Relaxed structures from a DFT study of S on C's site at the coherent twin boundary on (111) in SiC (F-43m)

They can include metastable forms and reference structures, such as a clean host or a free molecule. Learned potentials proposed many of the starting structures, and made any amorphous part.

A guest at one site (C167SSi168), relaxed in r2SCAN:
336
Lattice="9.2414 -5.3355 0 0 10.671 0 0 0 35.2273" pbc="T T T"
C 4.617 -2.666 1.869
C 7.698 -2.668 1.869
C 3.081 0.001 1.869
C 6.16 -0.001 1.874
C 1.542 2.667 1.869
C 4.623 2.669 1.87
C 7.701 2.665 1.868
C -0.001 5.331 1.869
C 3.08 5.335 1.874
C 6.159 5.337 1.868
C 1.538 8.001 1.869
C -0.001 10.67 1.869
Si 1.545 -0.89 2.485
Si 4.616 -0.89 2.492
Si 7.704 -0.891 2.494
Si 0.002 1.784 2.485
Si 3.083 1.78 2.482
Si 6.164 1.781 2.494
Si 9.239 1.772 2.481
Si 1.537 4.443 2.492
Si 4.625 4.447 2.494
Si 7.695 4.443 2.482
Si 3.081 7.117 2.494
Si 6.154 7.115 2.481
C 6.152 -3.551 4.377
C 1.544 -0.89 4.378
C 4.621 -0.886 4.389
C 7.701 -0.891 4.388
C 0.001 1.783 4.377
C 3.092 1.785 4.378
C 6.164 1.779 4.388
C 1.543 4.445 4.389
C 4.623 4.449 4.388
C 7.701 4.446 4.378
C 0.001 7.103 4.377
C 3.079 7.115 4.388
Si 7.694 -4.437 4.969
Si 3.081 -1.779 4.998
Si 6.162 -1.772 5.007
Si 1.552 0.896 4.965
Si 4.63 0.892 5.007
Si 7.698 0.884 5.002
Si 0 3.558 4.998
Si 3.088 3.564 5.007
Si 6.16 3.556 4.997
Si 1.547 6.223 5.007
Si 4.615 6.225 5.002
Si 0.005 8.881 4.969
C 7.681 -4.43 6.875
C 3.083 -1.774 6.906
C 6.161 -1.776 6.904
C 1.568 0.905 6.874
C 4.627 0.894 6.904
C 7.707 0.889 6.903
C 0.005 3.557 6.906
C 3.088 3.559 6.904
C 6.168 3.561 6.905
C 1.542 6.224 6.904
C 4.624 6.23 6.903
C 0.004 8.867 6.875
Si 0.003 0.001 7.208
Si 4.626 -2.664 7.534
Si 7.698 -2.656 7.522
Si 3.099 0.004 7.525
Si 6.165 0.002 7.525
Si 1.553 2.681 7.525
Si 4.625 2.67 7.532
Si 7.702 2.66 7.524
Si 0.006 5.338 7.534
Si 3.084 5.338 7.525
Si 6.155 5.339 7.524
Si 1.549 7.995 7.522
C 4.619 -2.659 9.435
C 7.694 -2.635 9.432
S 0.011 0.006 9.428
C 3.121 0.001 9.433
C 6.169 0.004 9.429
C 7.69 2.644 9.432
C 1.562 2.701 9.433
C 4.637 2.677 9.434
C 0.007 5.329 9.435
C 3.088 5.34 9.429
C 6.135 5.337 9.432
C 1.565 7.98 9.433
Si 3.093 -1.777 10.081
Si 6.141 -1.754 10.074
Si 4.659 0.904 10.074
Si 7.703 0.86 10.075
Si 0.008 3.566 10.081
Si 3.113 3.582 10.075
Si 6.164 3.558 10.08
Si 1.552 6.195 10.074
Si 4.597 6.241 10.075
Si 7.461 -4.302 10.172
Si 1.799 1.038 10.175
Si 0.006 8.612 10.172
C 7.693 -4.435 11.986
C 3.086 -1.775 11.958
C 6.162 -1.772 11.956
C 1.562 0.901 11.989
C 4.633 0.895 11.956
C 7.707 0.887 11.957
C 0.006 3.56 11.958
C 3.092 3.564 11.956
C 6.167 3.56 11.958
C 1.547 6.222 11.956
C 4.622 6.231 11.957
C 0.006 8.88 11.986
Si 6.142 -3.538 12.614
Si 1.553 -0.893 12.606
Si 4.63 -0.879 12.597
Si 7.699 -0.888 12.6
Si 0.004 1.791 12.606
Si 3.115 1.798 12.614
Si 6.169 1.775 12.6
Si 1.554 4.449 12.597
Si 7.7 4.445 12.603
Si 4.622 4.455 12.6
Si 0.007 7.088 12.614
Si 3.08 7.111 12.6
C 6.159 -3.552 14.485
C 1.545 -0.888 14.476
C 4.623 -0.887 14.475
C 7.704 -0.889 14.475
C 0.004 1.781 14.476
C 3.09 1.783 14.485
C 6.166 1.781 14.475
C 1.544 4.446 14.475
C 4.626 4.449 14.475
C 7.704 4.448 14.475
C 0.003 7.109 14.485
C 3.082 7.116 14.475
Si 4.615 -2.663 15.115
Si 7.706 -2.663 15.111
Si 0.004 0.002 15.103
Si 3.085 -0.001 15.113
Si 6.165 0.002 15.103
Si 1.542 2.671 15.113
Si 4.633 2.674 15.113
Si 7.701 2.668 15.113
Si 0.002 5.328 15.115
Si 3.084 5.337 15.103
Si 6.161 5.334 15.113
Si 1.547 8.005 15.111
C 4.621 -2.666 16.991
C 7.702 -2.668 16.99
C 0.001 0 16.986
C 3.082 0.001 16.99
C 6.162 0 16.987
C 1.542 2.667 16.99
C 4.624 2.669 16.991
C 7.703 2.668 16.99
C 0.002 5.334 16.991
C 3.082 5.336 16.987
C 6.163 5.336 16.99
C 1.541 8.003 16.99
Si 7.701 -4.446 17.62
Si 3.081 -1.778 17.618
Si 6.161 -1.779 17.62
Si 1.543 0.89 17.619
Si 4.621 0.89 17.62
Si 7.704 0.889 17.619
Si 0.002 3.556 17.618
Si 3.082 3.556 17.62
Si 6.163 3.558 17.619
Si 1.54 6.224 17.62
Si 4.623 6.226 17.619
Si 0.001 8.891 17.62
C 7.702 -4.447 19.502
C 3.08 -1.779 19.502
C 6.161 -1.779 19.501
C 1.54 0.888 19.501
C 4.621 0.888 19.502
C 7.701 0.888 19.501
C 0 3.556 19.502
C 3.081 3.557 19.502
C 6.161 3.556 19.502
C 1.541 6.224 19.501
C 4.62 6.224 19.501
C 0 8.892 19.502
Si 6.161 -3.558 20.128
Si 4.621 -0.89 20.13
Si 7.7 -0.89 20.131
Si 0 1.777 20.131
Si 3.08 1.778 20.128
Si 6.161 1.777 20.131
Si 1.541 4.446 20.13
Si 4.62 4.446 20.131
Si 7.702 4.446 20.131
Si 0 7.113 20.128
Si 3.08 7.113 20.131
Si 1.539 9.781 20.131
C 9.24 -3.559 22.014
C 4.62 -0.891 22.014
C 7.7 -0.891 22.014
C 3.08 1.777 22.014
C 6.16 1.777 22.014
C 9.24 1.777 22.014
C 1.539 4.445 22.014
C 4.62 4.445 22.014
C 7.7 4.445 22.014
C 3.08 7.113 22.014
C 6.16 7.113 22.014
C 1.539 9.78 22.014
Si 7.7 -2.669 22.642
Si 3.079 -0.002 22.642
Si 6.16 -0.002 22.641
Si 9.24 -0.002 22.642
Si 1.539 2.666 22.642
Si 4.62 2.666 22.641
Si 7.7 2.666 22.642
Si 3.079 5.334 22.641
Si 6.16 5.334 22.642
Si 9.24 5.334 22.641
Si 1.539 8.002 22.642
Si 4.62 8.002 22.642
C 7.699 -2.67 24.526
C 3.079 -0.002 24.526
C 6.159 -0.002 24.525
C 9.24 -0.002 24.526
C 1.539 2.666 24.526
C 4.619 2.666 24.526
C 7.699 2.666 24.526
C 3.079 5.334 24.525
C 6.159 5.334 24.526
C 9.24 5.334 24.526
C 1.538 8.001 24.526
C 4.619 8.001 24.526
Si 6.159 -1.78 25.158
Si 9.24 -1.78 25.158
Si 1.538 0.887 25.158
Si 4.619 0.887 25.158
Si 7.699 0.887 25.158
Si 3.079 3.555 25.158
Si 6.159 3.555 25.158
Si 9.24 3.555 25.158
Si 1.538 6.223 25.158
Si 4.619 6.223 25.158
Si 7.699 6.223 25.158
Si 3.079 8.891 25.158
C 6.158 -1.781 27.048
C 9.239 -1.781 27.048
C 1.538 0.887 27.048
C 4.618 0.887 27.048
C 7.699 0.887 27.048
C 3.078 3.555 27.048
C 6.158 3.555 27.048
C 9.239 3.555 27.048
C 1.538 6.222 27.048
C 4.618 6.223 27.048
C 7.699 6.223 27.048
C 3.078 8.89 27.048
Si 7.699 -2.67 27.674
Si 3.078 -0.002 27.674
Si 6.158 -0.002 27.674
Si 9.239 -0.002 27.674
Si 1.538 2.666 27.674
Si 4.618 2.666 27.674
Si 7.699 2.666 27.674
Si 3.078 5.333 27.674
Si 6.158 5.333 27.674
Si 9.239 5.333 27.674
Si 1.538 8.001 27.674
Si 4.618 8.001 27.674
C 7.698 -2.67 29.558
C 3.078 -0.002 29.558
C 6.158 -0.002 29.559
C 9.239 -0.002 29.558
C 1.538 2.666 29.558
C 4.618 2.666 29.558
C 7.699 2.666 29.558
C 3.078 5.333 29.559
C 6.158 5.334 29.558
C 9.239 5.333 29.558
C 1.537 8.001 29.558
C 4.618 8.001 29.558
Si 9.239 -3.559 30.185
Si 4.617 -0.892 30.186
Si 7.699 -0.891 30.186
Si 3.078 1.776 30.186
Si 6.159 1.777 30.186
Si 9.238 1.776 30.186
Si 1.537 4.444 30.186
Si 4.618 4.444 30.186
Si 7.698 4.444 30.186
Si 3.078 7.112 30.186
Si 6.158 7.112 30.186
Si 1.538 9.78 30.185
C 9.239 -3.559 32.071
C 4.618 -0.891 32.071
C 7.698 -0.891 32.071
C 3.078 1.777 32.072
C 6.158 1.777 32.071
C 9.239 1.776 32.072
C 1.537 4.444 32.071
C 4.618 4.444 32.071
C 7.698 4.444 32.071
C 3.077 7.112 32.071
C 6.158 7.112 32.072
C 1.537 9.78 32.071
Si 6.159 -1.779 32.697
Si 9.238 -1.781 32.696
Si 1.536 0.887 32.697
Si 4.62 0.888 32.697
Si 7.697 0.886 32.697
Si 3.079 3.556 32.697
Si 6.158 3.555 32.696
Si 9.239 3.556 32.697
Si 1.539 6.223 32.697
Si 4.616 6.222 32.697
Si 7.7 6.223 32.697
Si 3.077 8.891 32.696
C 6.158 -1.779 34.584
C 9.239 -1.781 34.584
C 1.538 0.888 34.584
C 4.62 0.888 34.585
C 7.699 0.887 34.585
C 3.079 3.556 34.585
C 6.159 3.556 34.584
C 9.239 3.556 34.583
C 1.538 6.222 34.584
C 4.617 6.224 34.585
C 7.699 6.223 34.583
C 3.077 8.892 34.584
Si 4.619 -2.668 35.208
Si 7.696 -2.67 35.206
Si 3.08 0.001 35.207
Si 6.158 -0.002 35.208
Si 1.541 2.667 35.207
Si 4.618 2.666 35.207
Si 7.702 2.666 35.207
Si -0.001 5.334 35.208
Si 3.077 5.334 35.208
Si 6.16 5.337 35.207
Si 9.238 5.334 35.205
Si 1.536 8 35.206

A guest at one site (C167SSi168), relaxed in r2SCAN:
336
Lattice="9.2414 -5.3355 0 0 10.671 0 0 0 35.2273" pbc="T T T"
C 7.687 -2.662 1.86
C 3.08 -0.002 1.862
C 6.156 0.001 1.871
C 9.237 -0.001 1.871
C 1.536 2.672 1.862
C 4.627 2.674 1.86
C 7.698 2.668 1.871
C 3.077 5.335 1.871
C 6.158 5.337 1.871
C 9.234 5.334 1.863
C 1.536 7.992 1.86
C 4.615 8.004 1.871
Si 9.224 -3.55 2.452
Si 4.622 -0.89 2.488
Si 7.695 -0.885 2.49
Si 3.091 1.787 2.455
Si 6.162 1.777 2.49
Si 9.236 1.776 2.491
Si 7.696 4.446 2.488
Si 1.538 4.451 2.488
Si 4.618 4.451 2.49
Si 3.079 7.11 2.49
Si 6.154 7.114 2.491
Si 1.536 9.767 2.453
C 6.159 -3.555 4.387
C 9.216 -3.542 4.36
C 4.623 -0.889 4.389
C 7.7 -0.887 4.388
C 3.103 1.794 4.36
C 6.161 1.78 4.388
C 9.24 1.779 4.387
C 4.62 4.449 4.388
C 7.697 4.446 4.389
C 1.539 4.452 4.389
C 3.08 7.116 4.388
C 1.539 9.756 4.36
Si 1.54 0.891 4.681
Si 3.091 -1.784 5.003
Si 6.168 -1.782 5.01
Si 9.24 -1.763 5.003
Si 4.632 0.887 5
Si 7.702 0.892 5.002
Si 9.23 3.549 4.999
Si 3.082 3.572 4.999
Si 6.153 3.555 5.014
Si 1.539 6.236 5.01
Si 4.622 6.228 5.002
Si 7.686 6.222 4.999
C 6.17 -1.779 6.91
C 9.227 -1.748 6.908
S 1.543 0.892 6.888
C 4.657 0.894 6.906
C 7.704 0.893 6.902
C 9.229 3.531 6.905
C 3.102 3.588 6.906
C 6.158 3.557 6.912
C 1.543 6.236 6.91
C 4.624 6.228 6.902
C 7.671 6.23 6.905
C 3.099 8.867 6.908
Si 6.196 -0.006 7.548
Si 9.238 0.035 7.547
Si 7.682 2.649 7.547
Si 6.134 5.33 7.547
Si 3.092 5.371 7.548
Si 4.649 7.985 7.547
Si 7.701 -2.661 7.552
Si 3.327 -0.135 7.639
Si 4.63 2.675 7.552
Si 1.545 2.951 7.639
Si 9.002 5.199 7.638
Si 1.544 8.002 7.552
C 4.633 -2.666 9.443
C 7.711 -2.663 9.445
C 6.174 0.005 9.443
C 4.627 2.672 9.445
C 7.707 2.67 9.443
C 0.007 5.346 9.443
C 3.091 5.346 9.443
C 6.165 5.341 9.443
C 1.548 8.011 9.445
C 3.108 -0.005 9.468
C 1.549 2.695 9.468
C 9.231 5.331 9.466
Si 7.69 -4.433 10.096
Si 6.169 -1.772 10.079
Si 9.232 -1.76 10.096
Si 1.547 0.894 10.073
Si 4.65 0.903 10.096
Si 7.709 0.894 10.083
Si 3.106 3.577 10.096
Si 6.169 3.562 10.079
Si 1.549 6.23 10.079
Si 4.628 6.23 10.083
Si 0.005 8.877 10.096
Si 3.091 8.876 10.096
C 1.546 0.893 11.948
C 7.703 -4.441 11.967
C 3.087 -1.778 11.966
C 6.166 -1.775 11.96
C 4.63 0.894 11.967
C 7.707 0.893 11.962
C 0.003 3.563 11.966
C 3.089 3.563 11.967
C 6.166 3.561 11.959
C 1.546 6.228 11.96
C 4.626 6.229 11.962
C 0.005 8.893 11.967
Si 6.162 -3.552 12.6
Si 1.547 -0.887 12.593
Si 4.626 -0.888 12.598
Si 7.704 -0.883 12.598
Si 0.005 1.784 12.593
Si 3.086 1.782 12.595
Si 6.171 1.785 12.598
Si 7.703 4.448 12.598
Si 1.544 4.451 12.598
Si 4.631 4.452 12.598
Si 0.004 7.113 12.6
Si 3.087 7.115 12.598
C 6.164 -3.554 14.477
C 1.544 -0.885 14.473
C 4.625 -0.887 14.475
C 7.704 -0.886 14.477
C 0.005 1.781 14.472
C 3.083 1.781 14.473
C 6.165 1.782 14.477
C 1.544 4.449 14.475
C 4.625 4.449 14.477
C 7.705 4.449 14.475
C 0.004 7.116 14.477
C 3.084 7.116 14.477
Si 4.625 -2.665 15.107
Si 7.703 -2.666 15.107
Si 0.002 0.002 15.107
Si 3.085 0.003 15.105
Si 6.163 0.002 15.109
Si 1.545 2.671 15.105
Si 4.623 2.67 15.107
Si 7.706 2.671 15.107
Si 0.004 5.338 15.107
Si 3.083 5.337 15.109
Si 6.165 5.339 15.107
Si 1.542 8.005 15.107
C 4.622 -2.666 16.988
C 7.703 -2.667 16.987
C 0.002 0.002 16.986
C 3.082 0.001 16.987
C 6.162 0.002 16.988
C 1.541 2.669 16.986
C 4.622 2.669 16.987
C 7.702 2.669 16.988
C 0.001 5.337 16.988
C 3.082 5.337 16.988
C 6.162 5.337 16.988
C 1.542 8.005 16.987
Si 7.703 -4.445 17.616
Si 3.081 -1.777 17.618
Si 6.163 -1.777 17.616
Si 1.541 0.89 17.617
Si 4.622 0.891 17.616
Si 7.702 0.89 17.618
Si 0.001 3.558 17.618
Si 3.082 3.558 17.616
Si 6.161 3.558 17.618
Si 1.542 6.227 17.616
Si 4.621 6.226 17.618
Si 0.002 8.894 17.616
C 7.7 -4.446 19.499
C 3.08 -1.778 19.499
C 6.16 -1.778 19.499
C 1.54 0.89 19.499
C 4.62 0.89 19.499
C 7.7 0.89 19.5
C -0.001 3.557 19.499
C 3.08 3.557 19.499
C 6.16 3.557 19.499
C 1.539 6.225 19.499
C 4.62 6.225 19.5
C -0.001 8.893 19.499
Si 6.16 -3.557 20.128
Si 1.539 -0.889 20.127
Si 4.619 -0.889 20.128
Si 7.7 -0.889 20.127
Si -0.001 1.779 20.127
Si 3.079 1.779 20.128
Si 6.16 1.779 20.127
Si 9.24 1.779 20.128
Si 1.539 4.447 20.128
Si 4.62 4.447 20.127
Si 7.7 4.446 20.128
Si 3.08 7.115 20.127
C 9.239 -3.557 22.011
C 4.618 -0.889 22.011
C 7.699 -0.889 22.011
C 3.078 1.778 22.012
C 6.158 1.778 22.011
C 9.239 1.778 22.012
C 1.538 4.446 22.011
C 4.618 4.446 22.011
C 7.699 4.446 22.011
C 3.078 7.114 22.011
C 6.159 7.114 22.012
C 1.538 9.782 22.011
Si 7.698 -2.668 22.639
Si 3.078 0 22.638
Si 6.158 0 22.639
Si 9.239 0 22.638
Si 1.538 2.668 22.638
Si 4.618 2.667 22.639
Si 7.698 2.668 22.638
Si 3.078 5.335 22.639
Si 6.158 5.335 22.638
Si 9.239 5.335 22.639
Si 1.537 8.003 22.639
Si 4.618 8.003 22.638
C 7.697 -2.668 24.523
C 3.077 -0.001 24.522
C 6.157 -0.001 24.523
C 9.237 -0.001 24.522
C 1.536 2.667 24.522
C 4.617 2.667 24.523
C 7.697 2.667 24.522
C 3.077 5.335 24.523
C 6.157 5.335 24.522
C 9.237 5.335 24.523
C 1.536 8.003 24.523
C 4.617 8.003 24.522
Si 6.157 -1.779 25.155
Si 9.237 -1.779 25.155
Si 1.536 0.889 25.154
Si 4.617 0.889 25.155
Si 7.697 0.889 25.155
Si 3.076 3.556 25.155
Si 6.157 3.556 25.155
Si 9.237 3.556 25.155
Si 1.536 6.224 25.155
Si 4.617 6.224 25.155
Si 7.697 6.224 25.155
Si 3.076 8.892 25.155
C 6.156 -1.779 27.045
C 9.236 -1.779 27.045
C 1.535 0.888 27.044
C 4.616 0.889 27.045
C 7.696 0.888 27.045
C 3.076 3.556 27.045
C 6.156 3.556 27.045
C 9.237 3.556 27.045
C 1.535 6.224 27.045
C 4.616 6.224 27.045
C 7.696 6.224 27.045
C 3.075 8.892 27.045
Si 7.696 -2.669 27.67
Si 3.075 -0.001 27.67
Si 6.156 -0.001 27.67
Si 9.236 -0.001 27.67
Si 1.535 2.667 27.67
Si 4.616 2.667 27.67
Si 7.696 2.667 27.67
Si 3.075 5.335 27.67
Si 6.156 5.335 27.67
Si 9.236 5.335 27.67
Si 1.535 8.002 27.67
Si 4.615 8.002 27.67
C 7.695 -2.669 29.555
C 3.074 -0.001 29.554
C 6.155 -0.001 29.555
C 9.235 -0.001 29.555
C 1.534 2.667 29.554
C 4.615 2.667 29.555
C 7.695 2.667 29.555
C 3.075 5.334 29.555
C 6.155 5.335 29.555
C 9.236 5.334 29.554
C 1.534 8.002 29.555
C 4.614 8.002 29.555
Si 9.235 -3.558 30.182
Si 4.615 -0.89 30.181
Si 7.695 -0.89 30.182
Si 3.075 1.777 30.182
Si 6.155 1.777 30.182
Si 9.235 1.777 30.182
Si 1.534 4.445 30.181
Si 4.615 4.446 30.182
Si 7.696 4.445 30.181
Si 3.075 7.112 30.182
Si 6.155 7.113 30.182
Si 1.534 9.781 30.182
C 9.235 -3.558 32.067
C 4.614 -0.89 32.067
C 7.694 -0.89 32.068
C 3.074 1.778 32.067
C 6.155 1.778 32.068
C 9.235 1.777 32.068
C 1.534 4.444 32.067
C 4.615 4.446 32.068
C 7.696 4.446 32.067
C 3.074 7.112 32.068
C 6.154 7.113 32.068
C 1.534 9.781 32.067
Si 6.153 -1.779 32.693
Si 9.235 -1.779 32.692
Si 1.535 0.889 32.692
Si 4.615 0.889 32.692
Si 7.696 0.889 32.694
Si 3.075 3.556 32.692
Si 6.156 3.557 32.693
Si 9.235 3.555 32.692
Si 1.534 6.222 32.693
Si 4.615 6.224 32.694
Si 7.694 6.225 32.692
Si 3.074 8.891 32.692
C 6.152 -1.777 34.579
C 9.234 -1.779 34.579
C 1.535 0.889 34.58
C 4.616 0.89 34.58
C 7.696 0.889 34.583
C 3.077 3.557 34.58
C 6.158 3.558 34.579
C 9.236 3.554 34.579
C 1.534 6.221 34.579
C 4.615 6.224 34.583
C 7.694 6.226 34.579
C 3.074 8.89 34.579
Si 7.692 -2.665 35.197
Si 3.077 -0.003 35.197
Si 6.155 0 35.207
Si 9.236 -0.002 35.205
Si 1.534 2.671 35.197
Si 4.621 2.671 35.197
Si 7.696 2.668 35.205
Si 3.075 5.334 35.207
Si 6.156 5.335 35.205
Si 9.233 5.334 35.198
Si 1.536 7.998 35.197
Si 4.614 8.003 35.205
